Relaxed surfaces of MgSe (P63mc)

Miller indices refer to the conventional cell with roughly a = 4.2 Å, c = 6.8 Å. A slab's termination, or an adsorbate's site, needn't be the most stable one. Unless it was free, the lattice is the bulk crystal's, which may come from another functional.

A (10-10) slab (8 Mg and 8 Se atoms), relaxed in r2SCAN:
16
Lattice="4.223 0 0 0 6.8125 0 0 0 26.5108" pbc="T T F"
Se 2.112 2.661 6.998
Mg 2.112 0.322 7.7
Mg 0 3.319 8.249
Se 0 5.946 8.426
Se 0 2.514 10.758
Mg 0 6.751 10.894
Mg 2.112 3.316 11.984
Se 2.112 5.903 12.077
Se 2.112 2.497 14.433
Mg 2.112 6.723 14.527
Mg 0 3.345 15.617
Se 0 5.92 15.753
Se 0 2.539 18.085
Mg 0 6.725 18.262
Mg 2.112 3.728 18.811
Se 2.112 6.068 19.513

A (11-20) slab (14 Mg and 14 Se atoms), relaxed in r2SCAN:
28
Lattice="6.8125 0 0 0 7.3145 0 0 0 26.989" pbc="T T F"
Se 2.605 1.334 7.03
Se 6.011 5.981 7.03
Mg 0.228 0.862 7.585
Mg 3.634 6.452 7.585
Mg 3.341 2.446 9.191
Mg 6.747 4.868 9.191
Se 5.941 2.413 9.277
Se 2.535 4.902 9.277
Se 2.533 1.232 11.358
Mg 6.759 1.215 11.407
Mg 3.353 6.1 11.407
Se 5.94 6.082 11.358
Mg 3.339 2.429 13.495
Se 5.922 2.444 13.495
Se 2.516 4.87 13.495
Mg 6.746 4.885 13.495
Se 2.533 1.232 15.631
Mg 6.759 1.215 15.582
Mg 3.353 6.1 15.582
Se 5.94 6.082 15.631
Se 5.941 2.413 17.712
Se 2.535 4.902 17.712
Mg 3.341 2.446 17.798
Mg 6.747 4.868 17.798
Mg 0.228 0.862 19.404
Mg 3.634 6.452 19.404
Se 2.605 1.334 19.959
Se 6.011 5.981 19.959

A (21-30) slab (16 Mg and 16 Se atoms), relaxed in r2SCAN:
32
Lattice="6.8125 0 0 0 11.173 0 0 0 24.4569" pbc="T T F"
Se 2.603 8.86 7.012
Se 6.001 6.247 7.537
Mg 0.247 8.491 7.676
Mg 3.622 6.814 7.979
Se 2.594 1.67 8.368
Mg 3.284 10.456 8.882
Mg 0.236 1.415 8.999
Se 5.912 10.329 9.035
Se 2.52 5.576 9.911
Mg 6.734 5.568 9.869
Mg 3.317 3.13 10.298
Se 5.912 3.174 10.399
Se 2.507 9.579 11.248
Mg 6.725 9.548 11.386
Mg 3.328 7.172 11.749
Se 5.917 7.143 11.782
Se 2.511 2.434 12.675
Mg 6.734 2.405 12.708
Mg 3.319 0.029 13.071
Se 5.913 11.171 13.209
Se 2.506 6.403 14.057
Mg 6.723 6.447 14.159
Se 5.926 4.001 14.546
Mg 3.328 4.009 14.588
Se 2.506 10.42 15.422
Mg 3.642 8.162 15.458
Mg 6.69 10.294 15.575
Se 6 7.907 16.089
Mg 0.215 2.763 16.478
Mg 3.653 1.086 16.781
Se 2.595 3.33 16.92
Se 6.01 0.717 17.445
